Relaxed surfaces of Sc4ZrN5 (Immm)

Miller indices refer to the conventional cell with roughly a = 3.2 Å, b = 4.5 Å, c = 16.0 Å. A slab's termination, or an adsorbate's site, needn't be the most stable one. Unless it was free, the lattice is the bulk crystal's, which may come from another functional.

A (105) slab with N added as an adsorbate (41 N, 32 Sc and 8 Zr atoms), relaxed in RPBE with the first 40 atoms held:
81
Lattice="9.1026 0 0 -2.2757 11.4 0 0 0 21.8893" pbc="T T F"
N 0 2.276 6.298
N 4.551 2.276 6.298
Sc 0 4.521 6.335
Sc 4.551 4.521 6.335
N 2.276 4.586 6.287
N 6.827 4.586 6.287
N 0 6.847 6.279
N 4.551 6.847 6.279
N 2.276 9.091 6.294
N 6.827 9.091 6.294
N 0 11.396 6.311
N 4.551 11.396 6.311
Sc 0 0.017 6.364
Sc 4.551 0.017 6.364
Sc 2.276 2.242 6.351
Sc 6.827 2.242 6.351
Zr 2.276 6.867 6.363
Zr 6.827 6.867 6.363
Sc 0 9.165 6.369
Sc 4.551 9.165 6.369
Sc 0 2.261 8.547
N 2.276 2.277 8.539
Sc 4.551 2.261 8.547
N 6.827 2.277 8.539
N 0 4.562 8.53
N 4.551 4.562 8.53
N 2.276 6.846 8.493
N 6.827 6.846 8.493
N 0 9.126 8.545
N 4.551 9.126 8.545
N -2.276 11.396 8.55
N 2.276 11.396 8.55
Sc 2.276 0.002 8.556
Sc 6.827 0.002 8.556
Zr 2.276 4.543 8.557
Zr 6.827 4.543 8.557
Sc 0 6.86 8.574
Sc 4.551 6.86 8.574
Sc 2.276 9.151 8.576
Sc 6.827 9.151 8.576
N 0 2.302 10.847
Zr 2.27 2.294 10.842
Zr 6.832 2.296 10.838
Sc -0.002 4.574 10.843
N 2.276 4.559 10.849
Sc 4.554 4.585 10.833
N -0.001 6.849 10.844
Sc 2.275 6.849 10.826
N 4.552 6.852 10.844
Sc 6.828 6.865 10.843
Sc -0.008 9.105 10.822
N 2.275 9.118 10.842
Sc 4.558 9.105 10.822
N 6.827 9.105 10.824
Sc 2.271 11.386 10.819
Sc 6.829 11.38 10.816
N 2.3 0.007 10.888
N 6.799 0.005 10.896
N 4.552 2.287 10.864
N 6.827 4.564 10.852
N 9.101 0.003 12.819
Sc 2.275 4.607 13.036
Sc 6.829 4.608 13.039
Sc 0 6.823 13.023
Sc 4.553 6.826 13.024
Sc 2.274 9.064 13.015
Sc 0 2.312 13.117
N 2.284 2.253 13.082
Sc 4.552 2.345 13.051
N 6.822 2.252 13.09
N 0 4.559 13.101
N 4.552 4.571 13.096
N 2.275 6.847 13.073
N 6.829 6.86 13.084
Sc 6.829 9.107 13.099
N 0.014 9.159 13.08
N 4.54 9.162 13.087
Zr 0.007 11.369 13.11
N 2.278 11.396 13.121
Zr 4.522 11.371 13.097
N -2.225 11.356 14.203

A (010) slab (25 N, 20 Sc and 5 Zr atoms), relaxed in r2SCAN:
50
Lattice="3.193 0 0 0 15.9697 0 0 0 24.0161" pbc="T T F"
N 1.596 1.565 7.515
N 1.596 4.783 7.528
N 1.596 7.985 7.546
N 1.596 11.187 7.528
N 1.596 14.404 7.515
Zr 0 0 7.618
Sc 0 3.233 7.578
Sc 0 6.371 7.553
Sc 0 9.599 7.553
Sc 0 12.736 7.578
N 0 0 9.718
N 0 3.197 9.728
N 0 6.391 9.728
N 0 9.579 9.728
N 0 12.773 9.728
Sc 1.596 1.646 9.786
Sc 1.596 4.786 9.766
Zr 1.596 7.985 9.76
Sc 1.596 11.183 9.766
Sc 1.596 14.324 9.786
Zr 0 0 12.008
N 1.596 1.606 12.008
Sc 0 3.217 12.008
N 1.596 4.796 12.008
Sc 0 6.359 12.008
N 1.596 7.985 12.008
Sc 0 9.61 12.008
N 1.596 11.174 12.008
Sc 0 12.753 12.008
N 1.596 14.363 12.008
Sc 1.596 1.646 14.23
Sc 1.596 14.324 14.23
N 0 0 14.299
N 0 3.197 14.288
Sc 1.596 4.786 14.25
N 0 6.391 14.288
Zr 1.596 7.985 14.256
N 0 9.579 14.288
Sc 1.596 11.183 14.25
N 0 12.773 14.288
Zr 0 0 16.398
Sc 0 3.233 16.438
Sc 0 12.736 16.438
N 1.596 1.565 16.501
N 1.596 4.783 16.489
Sc 0 6.371 16.463
N 1.596 7.985 16.47
Sc 0 9.599 16.463
N 1.596 11.187 16.489
N 1.596 14.404 16.501

A (010) slab with N3Sc4Zr beyond the crystal's formula (48 N, 40 Sc and 10 Zr atoms), relaxed in r2SCAN:
98
Lattice="3.193 0 0 0 31.9393 0 0 0 24.0161" pbc="T T F"
Sc 0 6.602 7.447
N 1.596 8.016 7.433
N 1.596 1.522 7.474
Sc 0 2.986 7.514
Sc 0 9.713 7.512
N 1.596 11.232 7.484
N 1.596 14.44 7.5
N 1.596 17.567 7.527
N 1.596 30.282 7.55
Sc 0 12.806 7.556
Zr 0 16.007 7.618
Sc 0 19.224 7.606
N 1.596 20.764 7.573
Sc 0 22.348 7.61
N 1.596 23.938 7.619
Sc 0 25.549 7.627
N 1.596 27.104 7.606
Sc 0 28.66 7.641
Zr 0 31.829 7.633
N 0 3.185 9.628
N 0 6.397 9.612
Sc 1.596 4.793 9.731
Zr 1.596 8.014 9.717
N 0 9.621 9.671
Sc 1.596 11.216 9.734
N 0 12.805 9.702
N 0 15.988 9.717
N 0 31.903 9.722
Sc 1.596 1.604 9.771
Sc 1.596 14.351 9.775
Sc 1.596 17.626 9.802
N 0 19.171 9.758
Sc 1.596 20.756 9.811
N 0 22.352 9.786
Zr 1.596 23.942 9.84
N 0 25.533 9.808
Sc 1.596 27.125 9.844
N 0 28.71 9.796
Sc 1.596 30.259 9.832
N 1.596 4.806 11.908
Sc 0 6.384 11.922
N 1.596 8.002 11.941
Sc 0 9.624 11.946
Zr 0 0 12.008
N 1.596 1.621 11.972
Sc 0 3.217 11.951
N 1.596 11.19 11.967
Sc 0 12.765 11.982
N 1.596 14.366 11.995
Zr 0 15.97 12.008
N 1.596 17.573 12.021
Sc 0 19.174 12.035
N 1.596 20.749 12.049
N 1.596 30.318 12.044
Sc 0 22.315 12.07
N 1.596 23.937 12.075
Sc 0 25.556 12.095
N 1.596 27.133 12.108
Sc 0 28.722 12.065
Sc 1.596 1.681 14.184
N 0 3.229 14.22
Sc 1.596 4.815 14.173
N 0 6.407 14.208
Zr 1.596 7.998 14.176
N 0 9.588 14.23
Sc 1.596 11.183 14.205
Sc 1.596 14.313 14.214
Sc 1.596 17.589 14.241
Sc 1.596 30.335 14.245
N 0 0.036 14.294
N 0 12.768 14.258
N 0 15.952 14.299
N 0 19.134 14.314
Sc 1.596 20.724 14.282
N 0 22.318 14.345
Zr 1.596 23.925 14.299
Sc 1.596 27.146 14.285
N 0 25.542 14.404
N 0 28.754 14.388
Zr 0 0.111 16.383
Sc 0 3.279 16.376
N 1.596 4.835 16.411
Sc 0 6.39 16.389
N 1.596 8.002 16.397
Sc 0 9.591 16.406
N 1.596 11.176 16.443
Sc 0 12.715 16.41
Zr 0 15.932 16.398
N 1.596 1.658 16.467
N 1.596 14.372 16.489
N 1.596 17.5 16.517
Sc 0 19.133 16.46
N 1.596 20.708 16.532
Sc 0 22.226 16.505
Sc 0 28.953 16.502
N 1.596 30.417 16.543
N 1.596 23.923 16.583
Sc 0 25.337 16.569

A (010) slab with NSc2Zr beyond the crystal's formula (46 N, 38 Sc and 10 Zr atoms), relaxed in r2SCAN:
94
Lattice="3.193 0 0 0 31.9393 0 0 0 24.0161" pbc="T T F"
Sc 0 9.921 7.414
N 1.596 11.324 7.401
N 1.596 1.397 7.457
Sc 0 2.856 7.45
Sc 0 12.95 7.519
N 1.596 14.518 7.477
Zr 0 16.091 7.627
N 1.596 17.643 7.562
N 1.596 30.19 7.594
Zr 0 31.73 7.647
Sc 0 19.273 7.673
N 1.596 20.805 7.663
Sc 0 22.359 7.722
Sc 0 25.519 7.741
N 1.596 27.053 7.704
Sc 0 28.597 7.713
N 1.596 23.935 7.753
N 0 3.15 9.54
N 0 9.635 9.524
Sc 1.596 4.811 9.614
N 0 6.393 9.598
Zr 1.596 7.923 9.562
N 0 12.846 9.649
Sc 1.596 1.571 9.735
Sc 1.596 11.243 9.664
N 0 16.027 9.724
N 0 31.858 9.734
Sc 1.596 14.395 9.758
Sc 1.596 17.659 9.842
N 0 19.195 9.827
Sc 1.596 20.774 9.916
N 0 22.355 9.906
N 0 25.518 9.933
Sc 1.596 27.109 9.942
N 0 28.68 9.875
Sc 1.596 30.217 9.882
Zr 1.596 23.929 9.968
N 1.596 4.803 11.804
Sc 0 6.374 11.815
N 1.596 8.016 11.773
Sc 0 9.617 11.794
N 1.596 1.618 11.932
Sc 0 3.224 11.861
N 1.596 11.192 11.868
Sc 0 12.764 11.915
Zr 0 0 12.008
N 1.596 14.368 11.964
Zr 0 15.97 12.008
N 1.596 17.571 12.052
Sc 0 19.175 12.101
N 1.596 20.747 12.148
N 1.596 30.322 12.085
Sc 0 22.323 12.222
N 1.596 23.923 12.243
Sc 0 25.565 12.201
N 1.596 27.136 12.212
Sc 0 28.715 12.155
Zr 1.596 8.011 14.048
Sc 1.596 1.722 14.134
N 0 3.26 14.141
Sc 1.596 4.83 14.074
N 0 6.422 14.083
N 0 9.584 14.111
Sc 1.596 11.165 14.1
N 0 12.744 14.189
Sc 1.596 14.281 14.175
N 0 0.081 14.283
N 0 15.912 14.293
Sc 1.596 17.544 14.258
Sc 1.596 30.369 14.281
N 0 19.093 14.367
Sc 1.596 20.697 14.352
N 0 25.546 14.418
Sc 1.596 27.128 14.402
N 0 22.304 14.492
Zr 1.596 24.016 14.454
N 0 28.789 14.477
Sc 0 3.343 16.303
N 1.596 4.886 16.312
Sc 0 6.42 16.275
N 1.596 8.004 16.263
Sc 0 9.58 16.294
Sc 0 12.666 16.343
Zr 0 0.21 16.369
N 1.596 1.75 16.422
N 1.596 11.134 16.353
Zr 0 15.849 16.389
N 1.596 14.296 16.454
N 1.596 17.421 16.539
Sc 0 18.989 16.497
N 1.596 20.615 16.615
Sc 0 22.018 16.602
Sc 0 29.084 16.566
N 1.596 30.542 16.559

A (010) slab with N3Sc4Zr beyond the crystal's formula (23 N, 20 Sc and 5 Zr atoms), relaxed in r2SCAN:
48
Lattice="3.193 0 0 0 15.9697 0 0 0 24.0161" pbc="T T F"
N 1.596 1.564 7.487
Sc 0 3.021 7.542
Sc 0 6.589 7.513
N 1.596 7.988 7.507
N 1.596 14.352 7.531
Sc 0 9.689 7.583
N 1.596 11.177 7.556
Sc 0 12.761 7.614
Zr 0 15.902 7.631
N 0 3.193 9.662
N 0 6.385 9.673
N 0 9.603 9.747
N 0 15.955 9.721
Sc 1.596 1.62 9.787
Sc 1.596 4.795 9.787
Zr 1.596 7.999 9.797
Sc 1.596 11.186 9.807
N 0 12.773 9.765
Sc 1.596 14.317 9.818
Zr 0 0 12.008
N 1.596 1.619 11.988
Sc 0 3.203 11.984
N 1.596 4.792 11.956
Sc 0 6.369 11.99
N 1.596 7.985 12.008
Sc 0 9.601 12.026
Sc 0 12.767 12.032
N 1.596 14.351 12.028
N 1.596 11.177 12.06
Sc 1.596 1.653 14.198
Sc 1.596 4.784 14.209
Zr 1.596 7.971 14.219
Sc 1.596 11.175 14.229
Sc 1.596 14.349 14.229
N 0 0.015 14.295
N 0 3.197 14.251
N 0 6.367 14.269
N 0 9.585 14.343
N 0 12.777 14.354
Zr 0 0.067 16.385
Sc 0 3.209 16.402
Sc 0 6.281 16.433
N 1.596 1.618 16.485
N 1.596 4.793 16.46
N 1.596 7.981 16.509
Sc 0 9.381 16.503
Sc 0 12.949 16.474
N 1.596 14.406 16.529

A (010) slab with N2Sc4Zr2 beyond the crystal's formula (52 N, 44 Sc and 12 Zr atoms), relaxed in r2SCAN:
108
Lattice="3.193 0 0 0 31.9393 0 0 0 28.5242" pbc="T T F"
Sc 0 12.938 7.522
N 1.596 14.373 7.473
N 1.596 17.566 7.473
Sc 0 19.002 7.522
Zr 0 15.97 7.596
N 0 12.728 9.613
N 0 19.211 9.613
Sc 1.596 11.049 9.744
N 0 15.97 9.68
Sc 1.596 20.89 9.744
Sc 1.596 1.783 9.842
N 0 3.166 9.817
N 0 6.355 9.797
N 0 9.494 9.783
Sc 1.596 14.305 9.76
Sc 1.596 17.635 9.76
N 0 22.445 9.783
N 0 25.585 9.797
N 0 28.773 9.817
Sc 1.596 30.157 9.842
Sc 1.596 4.812 9.885
Zr 1.596 7.93 9.885
Zr 1.596 24.009 9.885
Sc 1.596 27.127 9.885
N 1.596 11.158 11.931
N 1.596 14.346 11.949
N 1.596 17.594 11.949
N 1.596 20.781 11.931
N 1.596 1.589 12.004
N 1.596 4.777 12.028
N 1.596 7.958 11.983
Sc 0 9.608 12.025
Sc 0 12.744 11.957
Zr 0 15.97 11.959
Sc 0 19.195 11.957
Sc 0 22.331 12.025
N 1.596 23.981 11.983
N 1.596 27.162 12.028
N 1.596 30.35 12.004
Sc 0 3.204 12.099
Sc 0 6.333 12.082
Sc 0 25.607 12.082
Sc 0 28.735 12.099
Zr 0 0 12.159
N 0 9.596 14.238
Sc 1.596 11.191 14.209
N 0 12.777 14.21
Sc 1.596 14.328 14.173
N 0 15.97 14.224
Sc 1.596 17.612 14.173
N 0 19.162 14.21
Sc 1.596 20.748 14.209
N 0 22.343 14.238
N 0 0 14.3
N 0 3.192 14.314
Sc 1.596 4.778 14.315
N 0 6.374 14.286
Zr 1.596 7.985 14.262
Zr 1.596 23.954 14.262
N 0 25.566 14.286
Sc 1.596 27.161 14.315
N 0 28.747 14.314
Sc 1.596 1.642 14.352
Sc 1.596 30.297 14.352
Sc 0 9.637 16.443
Sc 0 12.765 16.425
Zr 0 15.97 16.365
Sc 0 19.174 16.425
Sc 0 22.302 16.443
Sc 0 6.362 16.499
N 1.596 8.012 16.541
N 1.596 11.193 16.497
N 1.596 14.38 16.521
N 1.596 17.559 16.521
N 1.596 20.747 16.497
N 1.596 23.928 16.541
Sc 0 25.578 16.499
Zr 0 0 16.565
N 1.596 1.624 16.575
Sc 0 3.225 16.567
N 1.596 4.812 16.593
N 1.596 27.128 16.593
Sc 0 28.714 16.567
N 1.596 30.315 16.575
Zr 1.596 8.039 18.639
Sc 1.596 11.157 18.64
Sc 1.596 20.782 18.64
Zr 1.596 23.9 18.639
N 0 6.476 18.741
N 0 9.615 18.727
N 0 12.804 18.707
Sc 1.596 14.187 18.682
Sc 1.596 17.752 18.682
N 0 19.136 18.707
N 0 22.324 18.727
N 0 25.464 18.741
N 0 0 18.845
Sc 1.596 1.665 18.765
Sc 1.596 4.92 18.78
Sc 1.596 27.019 18.78
Sc 1.596 30.274 18.765
N 0 3.242 18.911
N 0 28.698 18.911
Zr 0 0 20.928
Sc 0 3.032 21.002
Sc 0 28.907 21.002
N 1.596 1.596 21.051
N 1.596 30.343 21.051
